Relaxed structures: R-3m CdCl2(0001) on P63/mmc WSe2(0001)

7 cells of CdCl2(0001) on 9 of WSe2(0001), with [5-4-10] along [11-20]; the film is strained by −2.6% and −2.6% in the plane and +2.7% along its normal. The learned potential PET-MAD placed the film on the substrate, for up to three pairs of terminations. DFT then relaxed up to 6 Å on each side of the interface, with the rest of the substrate held and the rest of the film rigid, and the same atoms of each slab alone.

The interface (28 Cd, 56 Cl, 72 Se and 36 W atoms), relaxed in r2SCAN+rVV10:
192
Lattice="9.8979 0 0 -4.949 8.5719 0 0 0 60.48" pbc="T T F"
Se 1.656 0.946 6.542
Se 4.955 0.946 6.542
Se 8.255 0.946 6.542
Se 0.006 3.803 6.542
Se 3.306 3.803 6.542
Se 6.605 3.803 6.542
Se -1.643 6.66 6.542
Se 1.656 6.66 6.542
Se 4.955 6.66 6.542
W 0.004 1.898 8.206
W 3.303 1.898 8.206
W 6.602 1.898 8.206
W -1.646 4.755 8.206
W 1.653 4.755 8.206
W 4.953 4.755 8.206
W -3.296 7.613 8.206
W 0.004 7.613 8.206
W 3.303 7.613 8.206
Se 1.654 0.945 9.866
Se 4.953 0.945 9.866
Se 8.252 0.945 9.866
Se 0.004 3.802 9.866
Se 3.303 3.802 9.866
Se 6.603 3.802 9.866
Se -1.646 6.66 9.866
Se 1.653 6.66 9.866
Se 4.953 6.66 9.866
Se 0 1.905 13.182
Se 3.299 1.905 13.182
Se 6.599 1.905 13.182
Se -1.65 4.762 13.182
Se 1.65 4.762 13.182
Se 4.949 4.762 13.182
Se -3.299 7.619 13.182
Se 0 7.619 13.182
Se 3.299 7.619 13.182
W 1.65 0.952 14.848
W 4.949 0.952 14.848
W 8.248 0.952 14.848
W 0 3.81 14.848
W 3.299 3.81 14.848
W 6.599 3.81 14.848
W -1.65 6.667 14.848
W 1.65 6.667 14.848
W 4.949 6.667 14.848
Se 0 1.905 16.515
Se 3.299 1.905 16.515
Se 6.599 1.905 16.515
Se -1.65 4.762 16.515
Se 1.65 4.762 16.515
Se 4.949 4.762 16.515
Se -3.299 7.619 16.515
Se 0 7.619 16.515
Se 3.299 7.619 16.515
Se 1.65 0.952 19.724
Se 4.949 0.952 19.724
Se 8.248 0.952 19.724
Se 0 3.81 19.724
Se 3.299 3.81 19.724
Se 6.599 3.81 19.724
Se -1.65 6.667 19.724
Se 1.65 6.667 19.724
Se 4.949 6.667 19.724
W 0 1.905 21.39
W 3.299 1.905 21.39
W 6.599 1.905 21.39
W -1.65 4.762 21.39
W 1.65 4.762 21.39
W 4.949 4.762 21.39
W -3.299 7.619 21.39
W 0 7.619 21.39
W 3.299 7.619 21.39
Se 1.65 0.952 23.056
Se 4.949 0.952 23.056
Se 8.248 0.952 23.056
Se 0 3.81 23.056
Se 3.299 3.81 23.056
Se 6.599 3.81 23.056
Se -1.65 6.667 23.056
Se 1.65 6.667 23.056
Se 4.949 6.667 23.056
Se -0.015 1.905 26.346
Se 3.281 1.904 26.341
Se 6.582 1.9 26.342
Se -1.66 4.76 26.343
Se 1.633 4.767 26.343
Se 4.936 4.764 26.337
Se -3.31 7.62 26.344
Se -0.015 7.619 26.345
Se 3.286 7.622 26.344
W 1.633 0.952 28.012
W 4.929 0.951 28.009
W 8.233 0.953 28.012
W -0.012 3.809 28.012
W 3.284 3.813 28.003
W 6.586 3.806 28.003
W -1.662 6.664 28.012
W 1.636 6.671 28.012
W 4.938 6.669 28.006
Se -0.016 1.906 29.681
Se 3.28 1.913 29.671
Se 6.576 1.903 29.671
Se -1.665 4.755 29.674
Se 1.64 4.769 29.674
Se 4.938 4.761 29.66
Se -3.31 7.616 29.675
Se -0.017 7.62 29.681
Se 3.291 7.62 29.677
Cl 4.028 1.133 33.098
Cl 7.546 2.373 33.093
Cl 1.18 3.578 33.086
Cl 4.709 4.805 33.13
Cl -1.654 6.048 33.091
Cl 1.88 7.245 33.084
Cl -4.479 8.48 33.075
Cd 8.251 0.318 34.556
Cd 1.887 1.54 34.563
Cd 5.427 2.765 34.604
Cd -0.941 3.997 34.571
Cd 2.586 5.214 34.592
Cd 6.128 6.449 34.589
Cd -0.231 7.665 34.58
Cl 6.142 0.72 36.066
Cl -0.234 1.949 36.052
Cl 3.293 3.168 36.071
Cl 6.845 4.406 36.072
Cl 0.466 5.623 36.068
Cl 4.003 6.86 36.064
Cl -2.355 8.082 36.064
Cl 8.25 0.32 39.052
Cl 1.887 1.544 39.052
Cl 5.422 2.769 39.052
Cl -0.941 3.993 39.052
Cl 2.594 5.218 39.052
Cl 6.129 6.442 39.052
Cl -0.234 7.667 39.052
Cd 6.129 0.729 40.543
Cd -0.234 1.953 40.543
Cd 3.301 3.178 40.543
Cd 6.836 4.402 40.543
Cd 0.473 5.627 40.543
Cd 4.008 6.851 40.543
Cd -2.355 8.076 40.543
Cl 4.008 1.138 42.034
Cl 7.543 2.362 42.034
Cl 1.18 3.587 42.034
Cl 4.715 4.811 42.034
Cl -1.648 6.036 42.034
Cl 1.887 7.261 42.034
Cl -4.476 8.485 42.034
Cl 6.129 0.728 45.002
Cl -0.234 1.952 45.002
Cl 3.301 3.177 45.002
Cl 6.836 4.401 45.002
Cl 0.473 5.626 45.002
Cl 4.008 6.851 45.002
Cl -2.355 8.075 45.002
Cd 4.008 1.137 46.493
Cd 7.543 2.361 46.493
Cd 1.18 3.586 46.493
Cd 4.715 4.81 46.493
Cd -1.648 6.035 46.493
Cd 1.887 7.26 46.493
Cd -4.476 8.484 46.493
Cl 8.25 0.322 47.984
Cl 1.887 1.546 47.984
Cl 5.422 2.771 47.984
Cl -0.941 3.995 47.984
Cl 2.594 5.22 47.984
Cl 6.129 6.444 47.984
Cl -0.234 7.669 47.984
Cl 4.007 1.136 50.964
Cl 7.542 2.361 50.964
Cl 1.179 3.585 50.964
Cl 4.714 4.81 50.964
Cl -1.649 6.034 50.964
Cl 1.886 7.259 50.964
Cl -4.477 8.483 50.964
Cd 8.248 0.32 52.451
Cd 1.885 1.544 52.451
Cd 5.42 2.769 52.451
Cd -0.943 3.993 52.451
Cd 2.592 5.218 52.451
Cd 6.127 6.442 52.451
Cd -0.236 7.667 52.451
Cl 6.127 0.728 53.945
Cl -0.236 1.953 53.945
Cl 3.299 3.177 53.945
Cl 6.834 4.402 53.945
Cl 0.471 5.626 53.945
Cl 4.006 6.851 53.945
Cl -2.357 8.076 53.945

The strained slab of R-3m CdCl2(0001) alone (28 Cd and 56 Cl atoms), relaxed in r2SCAN+rVV10:
84
Lattice="9.8979 0 0 -4.949 8.5719 0 0 0 34.56" pbc="T T F"
Cl 4.004 1.131 6.842
Cl 7.54 2.357 6.844
Cl 1.176 3.58 6.844
Cl 4.711 4.807 6.844
Cl -1.65 6.032 6.848
Cl 1.884 7.254 6.843
Cl -4.478 8.479 6.845
Cd 8.248 0.318 8.336
Cd 1.885 1.541 8.337
Cd 5.42 2.766 8.335
Cd -0.943 3.99 8.339
Cd 2.592 5.214 8.337
Cd 6.127 6.439 8.341
Cd -0.235 7.664 8.339
Cl 6.13 0.729 9.823
Cl -0.234 1.95 9.825
Cl 3.301 3.174 9.824
Cl 6.835 4.397 9.826
Cl 0.473 5.623 9.826
Cl 4.005 6.849 9.825
Cl -2.354 8.074 9.826
Cl 8.25 0.321 12.825
Cl 1.887 1.545 12.825
Cl 5.422 2.77 12.825
Cl -0.941 3.994 12.825
Cl 2.594 5.219 12.825
Cl 6.129 6.443 12.825
Cl -0.234 7.668 12.825
Cd 6.129 0.73 14.316
Cd -0.234 1.954 14.316
Cd 3.301 3.179 14.316
Cd 6.836 4.403 14.316
Cd 0.473 5.628 14.316
Cd 4.008 6.852 14.316
Cd -2.355 8.077 14.316
Cl 4.009 1.139 15.808
Cl 7.544 2.364 15.808
Cl 1.181 3.588 15.808
Cl 4.716 4.813 15.808
Cl -1.647 6.037 15.808
Cl 1.888 7.262 15.808
Cl -4.475 8.486 15.808
Cl 6.129 0.729 18.775
Cl -0.234 1.953 18.775
Cl 3.301 3.178 18.775
Cl 6.836 4.402 18.775
Cl 0.473 5.627 18.775
Cl 4.008 6.852 18.775
Cl -2.355 8.076 18.775
Cd 4.008 1.138 20.266
Cd 7.543 2.362 20.266
Cd 1.18 3.587 20.266
Cd 4.715 4.811 20.266
Cd -1.648 6.036 20.266
Cd 1.887 7.261 20.266
Cd -4.476 8.485 20.266
Cl 8.251 0.323 21.758
Cl 1.888 1.547 21.758
Cl 5.423 2.772 21.758
Cl -0.94 3.996 21.758
Cl 2.595 5.221 21.758
Cl 6.13 6.445 21.758
Cl -0.233 7.67 21.758
Cl 4.007 1.137 24.737
Cl 7.542 2.362 24.737
Cl 1.179 3.586 24.737
Cl 4.714 4.811 24.737
Cl -1.649 6.035 24.737
Cl 1.886 7.26 24.737
Cl -4.477 8.485 24.737
Cd 8.249 0.321 26.224
Cd 1.886 1.545 26.224
Cd 5.421 2.77 26.224
Cd -0.942 3.994 26.224
Cd 2.593 5.219 26.224
Cd 6.128 6.444 26.224
Cd -0.235 7.668 26.224
Cl 6.127 0.729 27.718
Cl -0.235 1.954 27.718
Cl 3.299 3.178 27.718
Cl 6.834 4.403 27.718
Cl 0.471 5.628 27.718
Cl 4.006 6.852 27.718
Cl -2.356 8.077 27.718
